Relaxed structures: P21/c Pd7Se2(001) on Fm-3m Cu(110)

3 cells of Pd7Se2(001) on 10 of Cu(110), with [110] along [1-1-4]; the film is strained by +4.7% and −4.0% in the plane and −0.2% along its normal. The learned potential PET-MAD placed the film on the substrate, for up to three pairs of terminations. DFT then relaxed up to 6 Å on each side of the interface, with the rest of the substrate held and the rest of the film rigid, and the same atoms of each slab alone.

The interface (100 Cu, 63 Pd and 18 Se atoms), relaxed in r2SCAN+rVV10:
181
Lattice="2.5239 7.1388 0 -10.0957 7.1388 0 0 0 40.32" pbc="T T F"
Cu -1.258 1.783 7.272
Cu -6.306 5.352 7.272
Cu -3.782 5.352 7.272
Cu -1.258 5.352 7.272
Cu 1.266 5.352 7.272
Cu -8.83 8.921 7.272
Cu -6.306 8.921 7.272
Cu -3.782 8.921 7.272
Cu -1.258 8.922 7.272
Cu -6.306 12.491 7.272
Cu -5.044 3.568 8.407
Cu -2.52 3.568 8.407
Cu 0.004 3.568 8.407
Cu -10.092 7.137 8.407
Cu -7.568 7.137 8.407
Cu -5.044 7.137 8.407
Cu -2.52 7.137 8.407
Cu 0.004 7.137 8.407
Cu -7.568 10.706 8.407
Cu -5.044 10.706 8.407
Cu -1.257 1.785 9.704
Cu -6.305 5.354 9.704
Cu -3.781 5.354 9.704
Cu -1.257 5.354 9.704
Cu 1.267 5.354 9.704
Cu -8.829 8.924 9.704
Cu -6.305 8.924 9.704
Cu -3.781 8.924 9.704
Cu -1.257 8.924 9.704
Cu -6.305 12.493 9.704
Cu -5.046 3.569 10.939
Cu -2.523 3.569 10.939
Cu 0.001 3.569 10.939
Cu -10.094 7.139 10.939
Cu -7.57 7.139 10.939
Cu -5.046 7.139 10.939
Cu -2.523 7.139 10.939
Cu 0.001 7.139 10.939
Cu -7.57 10.708 10.939
Cu -5.046 10.708 10.939
Cu -1.262 1.785 12.178
Cu -6.31 5.354 12.178
Cu -3.786 5.354 12.178
Cu -1.262 5.354 12.178
Cu 1.262 5.354 12.178
Cu -8.834 8.924 12.178
Cu -6.31 8.924 12.178
Cu -3.786 8.924 12.178
Cu -1.262 8.924 12.178
Cu -6.31 12.493 12.178
Cu -2.522 3.563 13.436
Cu -0.002 3.568 13.43
Cu -10.091 7.137 13.442
Cu -7.566 7.139 13.447
Cu -5.05 7.141 13.446
Cu -2.531 7.143 13.427
Cu -0.004 7.14 13.428
Cu -7.572 10.712 13.442
Cu -5.049 10.715 13.449
Cu -2.53 10.706 13.443
Cu -1.253 1.767 14.697
Cu -3.795 5.34 14.683
Cu -6.305 5.353 14.714
Cu -1.273 5.354 14.677
Cu 1.262 5.36 14.685
Cu -8.827 8.925 14.688
Cu -6.311 8.94 14.709
Cu -3.804 8.941 14.697
Cu -1.268 8.921 14.672
Cu -6.305 12.502 14.703
Cu -2.516 3.531 15.926
Cu -0.004 3.574 15.91
Cu -2.557 7.148 15.9
Cu -0.007 7.129 15.916
Cu -10.074 7.132 15.962
Cu -7.551 7.147 15.965
Cu -5.053 7.151 15.959
Cu -7.576 10.742 15.958
Cu -5.061 10.743 15.981
Cu -2.541 10.69 15.974
Cu -1.231 1.717 17.236
Cu -3.801 5.301 17.155
Cu -1.326 5.352 17.18
Cu 1.276 5.399 17.216
Cu -8.814 8.935 17.175
Cu -1.284 8.887 17.176
Cu -6.308 8.978 17.233
Cu -3.834 8.971 17.243
Cu -6.285 5.362 17.253
Cu -6.282 12.547 17.259
Cu -0.03 3.656 18.316
Cu -2.588 7.176 18.321
Cu -2.488 3.423 18.374
Cu -4.984 7.132 18.45
Cu -0.092 7.073 18.372
Cu -10.067 7.129 18.549
Cu -7.558 7.165 18.468
Cu -2.529 10.611 18.532
Cu -4.987 10.818 18.526
Cu -7.515 10.855 18.475
Pd -3.49 5.253 19.67
Pd -8.863 9.114 19.727
Pd -6.095 9.007 19.799
Pd -6.2 5.422 19.939
Pd 1.158 5.506 19.949
Pd -1.532 1.558 19.972
Pd -1.462 7.562 20.45
Pd -6.348 11.721 20.609
Se -4.002 2.853 20.698
Se -0.29 3.702 20.692
Se -7.315 7.268 21.034
Pd -4.192 7.443 21
Pd -3.964 10.144 21.158
Pd -9.686 7.137 21.359
Pd -1.826 5.22 21.72
Pd -7.609 9.449 22.171
Pd -4.621 4.669 22.308
Pd 0.388 6.813 22.325
Pd -1.985 8.654 22.926
Se -5.745 10.846 22.906
Pd -7.052 5.913 23.011
Pd 0.377 3.82 23.066
Se -0.793 1.511 23.151
Se -3.322 6.608 23.173
Pd -5.329 8.249 23.432
Pd -7.497 12.65 23.475
Pd -2.522 3.372 23.626
Pd -8.791 7.971 24.183
Pd -3.703 10.491 24.219
Pd -1.226 5.793 24.328
Pd -7.356 10.356 24.903
Pd -4.83 5.736 24.953
Pd 0.222 8.061 24.975
Se 0.897 5.008 25.387
Se -6.675 7.387 25.387
Se -1.627 9.767 25.387
Pd -0.349 2.871 25.644
Pd -2.873 7.63 25.644
Pd -5.397 12.39 25.644
Pd -2.68 4.452 26.198
Pd 2.368 6.831 26.198
Pd -5.204 9.211 26.198
Pd -0.525 6.285 27.001
Pd -8.097 8.665 27.001
Pd -3.049 11.044 27.001
Pd -5.47 6.638 27.577
Pd -0.422 9.017 27.577
Pd -7.994 11.397 27.577
Se -0.441 1.55 27.807
Se -2.965 6.309 27.807
Se -5.489 11.069 27.807
Pd -0.686 4.047 28.438
Pd -8.258 6.426 28.438
Pd -3.21 8.806 28.438
Pd -3.508 4.151 28.988
Pd 1.54 6.53 28.988
Pd -6.032 8.91 28.988
Pd -6.303 4.634 29.493
Pd -1.255 7.013 29.493
Pd -8.826 9.393 29.493
Pd -1.657 1.939 30.006
Pd -4.181 6.698 30.006
Pd -6.705 11.457 30.006
Se 0.69 4.695 30.453
Se -6.882 7.074 30.453
Se -1.834 9.454 30.453
Pd -1.797 4.823 31.213
Pd -9.369 7.203 31.213
Pd -4.321 9.582 31.213
Pd -4.662 4.372 31.722
Pd 0.386 6.751 31.722
Pd -7.186 9.131 31.722
Pd 0.207 2.864 31.988
Pd -7.365 5.243 31.988
Pd -2.317 7.623 31.988
Pd -2.634 2.344 32.441
Pd -5.157 7.103 32.441
Pd -7.681 11.862 32.441
Se -0.685 0.943 33.112
Se -3.209 5.702 33.112
Se -5.733 10.461 33.112

The strained slab of P21/c Pd7Se2(001) alone (63 Pd and 18 Se atoms), relaxed in r2SCAN+rVV10:
81
Lattice="2.5239 7.1388 0 -10.0957 7.1388 0 0 0 26.88" pbc="T T F"
Se -7.222 7.366 6.719
Pd -3.814 5.131 6.89
Pd 1.519 7.445 6.964
Pd -6.507 9.641 7.01
Se 0.333 5.311 7.108
Se -2.139 10.005 7.113
Pd 0.455 2.819 7.705
Pd -2.307 7.501 7.732
Pd -4.75 12.197 7.701
Pd -5.263 7.089 8.108
Pd -7.623 11.93 8.105
Pd -2.593 2.234 8.186
Pd -1.602 4.819 8.495
Pd -8.875 7.339 8.491
Pd -4.121 9.582 8.464
Pd -4.682 4.289 9.274
Pd 0.307 6.694 9.264
Pd -7.153 9.236 9.508
Se -0.649 1.533 9.689
Se -3.313 6.351 9.744
Se -5.755 11.206 9.765
Pd 0.527 3.809 10.207
Pd -6.974 6.2 10.204
Pd -1.968 8.547 10.207
Pd -2.454 3.37 10.714
Pd -4.934 8.121 10.698
Pd -7.49 12.922 10.655
Pd -1.302 5.812 11.249
Pd -3.799 10.553 11.246
Pd -8.83 8.188 11.302
Pd -4.71 5.608 11.833
Pd 0.37 7.986 11.781
Pd -7.313 10.47 11.983
Se 0.884 5 12.406
Se -6.688 7.38 12.406
Se -1.64 9.76 12.406
Pd -0.362 2.864 12.663
Pd -2.886 7.623 12.663
Pd -5.41 12.382 12.663
Pd -2.694 4.444 13.217
Pd 2.354 6.824 13.217
Pd -5.218 9.204 13.217
Pd -0.539 6.278 14.02
Pd -8.111 8.657 14.02
Pd -3.063 11.037 14.02
Pd -5.484 6.63 14.596
Pd -0.436 9.01 14.596
Pd -8.008 11.389 14.596
Se -0.455 1.543 14.826
Se -2.979 6.302 14.826
Se -5.503 11.061 14.826
Pd -0.699 4.04 15.457
Pd -8.271 6.419 15.457
Pd -3.223 8.799 15.457
Pd -3.522 4.143 16.007
Pd 1.526 6.523 16.007
Pd -6.045 8.902 16.007
Pd -6.316 4.626 16.512
Pd -1.268 7.006 16.512
Pd -8.84 9.385 16.512
Pd -1.671 1.931 17.026
Pd -4.195 6.69 17.026
Pd -6.719 11.45 17.026
Se 0.677 4.687 17.472
Se -6.895 7.067 17.472
Se -1.847 9.446 17.472
Pd -1.81 4.816 18.232
Pd -9.382 7.195 18.232
Pd -4.334 9.575 18.232
Pd -4.675 4.364 18.741
Pd 0.373 6.744 18.741
Pd -7.199 9.123 18.741
Pd 0.194 2.856 19.007
Pd -7.378 5.236 19.007
Pd -2.331 7.616 19.007
Pd -2.647 2.337 19.461
Pd -5.171 7.096 19.461
Pd -7.695 11.855 19.461
Se -0.699 0.936 20.131
Se -3.223 5.695 20.131
Se -5.747 10.454 20.131

The interface (100 Cu, 63 Pd and 18 Se atoms), relaxed in r2SCAN+rVV10:
181
Lattice="2.5239 7.1388 0 -10.0957 7.1388 0 0 0 40.32" pbc="T T F"
Cu -1.258 1.783 7.322
Cu -6.306 5.352 7.322
Cu -3.782 5.352 7.322
Cu -1.258 5.352 7.322
Cu 1.266 5.352 7.322
Cu -8.83 8.921 7.322
Cu -6.306 8.921 7.322
Cu -3.782 8.921 7.322
Cu -1.258 8.922 7.322
Cu -6.306 12.491 7.322
Cu -5.044 3.568 8.457
Cu -2.52 3.568 8.457
Cu 0.004 3.568 8.457
Cu -10.092 7.137 8.457
Cu -7.568 7.137 8.457
Cu -5.044 7.137 8.457
Cu -2.52 7.137 8.457
Cu 0.004 7.137 8.457
Cu -7.568 10.706 8.457
Cu -5.044 10.706 8.457
Cu -1.257 1.785 9.754
Cu -6.305 5.354 9.754
Cu -3.781 5.354 9.754
Cu -1.257 5.354 9.754
Cu 1.267 5.354 9.754
Cu -8.829 8.924 9.754
Cu -6.305 8.924 9.754
Cu -3.781 8.924 9.754
Cu -1.257 8.924 9.754
Cu -6.305 12.493 9.754
Cu -5.046 3.569 10.989
Cu -2.523 3.569 10.989
Cu 0.001 3.569 10.989
Cu -10.094 7.139 10.989
Cu -7.57 7.139 10.989
Cu -5.046 7.139 10.989
Cu -2.523 7.139 10.989
Cu 0.001 7.139 10.989
Cu -7.57 10.708 10.989
Cu -5.046 10.708 10.989
Cu -1.262 1.785 12.228
Cu -6.31 5.354 12.228
Cu -3.786 5.354 12.228
Cu -1.262 5.354 12.228
Cu 1.262 5.354 12.228
Cu -8.834 8.924 12.228
Cu -6.31 8.924 12.228
Cu -3.786 8.924 12.228
Cu -1.262 8.924 12.228
Cu -6.31 12.493 12.228
Cu 0 0 13.503
Cu -5.043 3.567 13.477
Cu -2.513 3.563 13.486
Cu 0.005 3.566 13.493
Cu -7.572 7.14 13.494
Cu -5.051 7.144 13.481
Cu -2.52 7.137 13.465
Cu 0.007 7.135 13.507
Cu -7.574 10.71 13.506
Cu -5.055 10.715 13.485
Cu -6.304 5.356 14.733
Cu -3.78 5.352 14.714
Cu -6.315 8.93 14.748
Cu -3.788 8.931 14.718
Cu -1.248 8.919 14.73
Cu -1.254 1.769 14.772
Cu -1.252 5.35 14.752
Cu 1.263 5.354 14.756
Cu -8.829 8.92 14.765
Cu -6.311 12.5 14.764
Cu -2.516 7.141 15.925
Cu -2.505 3.565 15.985
Cu 0.005 3.563 15.999
Cu -7.564 7.132 16.007
Cu -5.044 7.143 15.983
Cu -7.565 10.726 16.038
Cu -5.057 10.725 15.977
Cu -2.516 10.7 15.968
Cu -7.565 14.266 16.035
Cu 0.009 7.117 16.057
Cu -6.302 5.355 17.234
Cu -3.782 5.353 17.189
Cu -3.798 8.932 17.217
Cu -1.222 8.912 17.222
Cu -1.265 1.739 17.312
Cu -1.247 5.369 17.325
Cu 1.277 5.37 17.294
Cu -8.813 8.897 17.29
Cu -6.308 8.914 17.265
Cu -6.298 12.533 17.363
Cu -2.535 7.218 18.321
Cu 0.048 3.53 18.428
Cu -2.455 3.588 18.437
Cu -5.058 10.664 18.414
Cu -2.481 10.674 18.437
Cu -7.542 7.18 18.515
Cu -5.075 7.163 18.505
Cu -7.504 10.704 18.509
Cu 2.462 7.167 18.581
Cu -0.017 7.035 18.677
Pd -3.561 5.429 19.739
Pd -6.381 5.226 19.794
Pd -3.84 8.955 19.936
Pd -1.417 1.904 20.015
Pd -8.8 8.924 19.976
Pd -0.874 4.658 20.441
Se -1.28 9.614 20.361
Pd -6.31 13.279 20.476
Se -8.416 11.465 20.582
Pd -1.692 7.236 20.652
Pd -6.383 7.825 20.812
Pd -6.024 10.548 20.756
Pd 1.123 6.623 21.225
Se -4.845 6.133 21.66
Pd -3.101 4.045 22.065
Se -9.437 7.867 22.314
Se -4.306 9.865 22.371
Pd -6.864 5.163 22.525
Pd -8.08 10.025 22.532
Pd -0.73 2.794 22.71
Pd -0.462 8.37 22.728
Se -1.597 5.88 22.801
Pd -6.946 12.521 23.03
Pd -3.404 7.691 23.054
Pd -7.339 7.59 23.674
Pd 0.43 5.139 23.754
Pd -2.314 10.149 23.837
Pd -5.832 10.067 24.289
Pd 1.741 7.613 24.391
Pd -3.353 5.294 24.569
Se -2.642 2.142 24.97
Se -5.279 6.917 24.959
Se -7.7 11.576 25.103
Pd -6.45 4.778 25.167
Pd -1.402 7.158 25.167
Pd -8.974 9.537 25.167
Pd -1.21 3.979 25.721
Pd -8.782 6.359 25.721
Pd -3.734 8.738 25.721
Pd -4.103 3.433 26.524
Pd 0.945 5.812 26.524
Pd -6.627 8.192 26.524
Pd -1.476 1.406 27.1
Pd -4 6.165 27.1
Pd -6.524 10.924 27.1
Se -1.495 5.837 27.33
Se -9.067 8.216 27.33
Se -4.019 10.596 27.33
Pd 0.699 3.468 27.841
Pd -6.873 5.847 27.841
Pd -1.825 8.227 27.841
Pd -2.164 3.622 28.483
Pd -4.687 8.381 28.483
Pd -7.211 13.14 28.483
Pd -4.816 4.346 29.056
Pd 0.232 6.725 29.056
Pd -7.34 9.105 29.056
Pd -0.092 1.428 29.565
Pd -2.616 6.187 29.565
Pd -5.14 10.946 29.565
Se -5.414 6.623 30.104
Se -0.366 9.002 30.104
Se -7.938 11.382 30.104
Pd -0.277 4.319 30.274
Pd -7.849 6.699 30.274
Pd -2.801 9.078 30.274
Pd -3.109 4.061 31.357
Pd 1.938 6.441 31.357
Pd -5.633 8.82 31.357
Pd -5.894 4.725 31.659
Pd -0.846 7.105 31.659
Pd -8.418 9.484 31.659
Pd -1.213 2.105 31.961
Pd -3.737 6.864 31.961
Pd -6.261 11.623 31.961
Pd 0.165 4.525 32.797
Pd -7.407 6.905 32.797
Pd -2.359 9.285 32.797
Se -2.029 5.463 33.05
Se -9.601 7.843 33.05
Se -4.553 10.223 33.05

The strained slab of P21/c Pd7Se2(001) alone (63 Pd and 18 Se atoms), relaxed in r2SCAN+rVV10:
81
Lattice="2.5239 7.1388 0 -10.0957 7.1388 0 0 0 26.88" pbc="T T F"
Se -5.508 6.503 6.732
Se -0.46 8.883 6.734
Se -8.032 11.264 6.734
Pd -5.683 4.24 7.691
Pd -0.634 6.62 7.69
Pd -8.205 9 7.69
Pd -0.018 3.877 7.986
Pd -7.589 6.257 7.986
Pd -2.543 8.636 7.986
Pd -0.993 1.324 8.056
Pd -3.517 6.083 8.056
Pd -6.041 10.843 8.056
Pd -3.134 3.357 8.569
Pd 1.913 5.738 8.57
Pd -5.657 8.116 8.568
Se -1.653 5.138 9.399
Se -9.224 7.519 9.399
Se -4.177 9.898 9.4
Pd -5.548 5.686 9.957
Pd -0.5 8.065 9.956
Pd -8.072 10.446 9.957
Pd -0.903 2.901 10.378
Pd -3.427 7.66 10.378
Pd -5.951 12.42 10.378
Pd 0.28 5.417 10.904
Pd -7.291 7.797 10.904
Pd -2.243 10.176 10.904
Pd -3.162 5.205 11.445
Pd 1.886 7.584 11.444
Pd -5.686 9.965 11.446
Se -2.659 2.116 12.088
Se -5.183 6.875 12.088
Se -7.707 11.635 12.088
Pd -6.429 4.763 12.326
Pd -1.381 7.143 12.326
Pd -8.953 9.523 12.326
Pd -1.188 3.964 12.88
Pd -8.76 6.344 12.88
Pd -3.712 8.723 12.88
Pd -4.081 3.418 13.683
Pd 0.967 5.798 13.683
Pd -6.605 8.177 13.683
Pd -1.454 1.391 14.259
Pd -3.978 6.15 14.259
Pd -6.502 10.91 14.259
Se -1.473 5.822 14.489
Se -9.045 8.201 14.489
Se -3.997 10.581 14.489
Pd 0.721 3.453 15
Pd -6.851 5.833 15
Pd -1.803 8.212 15
Pd -2.142 3.607 15.642
Pd -4.666 8.367 15.642
Pd -7.19 13.126 15.642
Pd -4.794 4.331 16.215
Pd 0.254 6.711 16.215
Pd -7.318 9.09 16.215
Pd -0.071 1.414 16.724
Pd -2.595 6.173 16.724
Pd -5.119 10.932 16.724
Se -5.393 6.608 17.262
Se -0.345 8.988 17.262
Se -7.917 11.367 17.262
Pd -0.255 4.304 17.433
Pd -7.827 6.684 17.433
Pd -2.779 9.064 17.433
Pd -3.088 4.047 18.516
Pd 1.96 6.426 18.516
Pd -5.612 8.806 18.516
Pd -5.873 4.711 18.818
Pd -0.825 7.09 18.818
Pd -8.397 9.47 18.818
Pd -1.191 2.09 19.119
Pd -3.715 6.85 19.119
Pd -6.239 11.609 19.119
Pd 0.187 4.511 19.956
Pd -7.385 6.89 19.956
Pd -2.337 9.27 19.956
Se -2.008 5.449 20.209
Se -9.579 7.828 20.209
Se -4.532 10.208 20.209
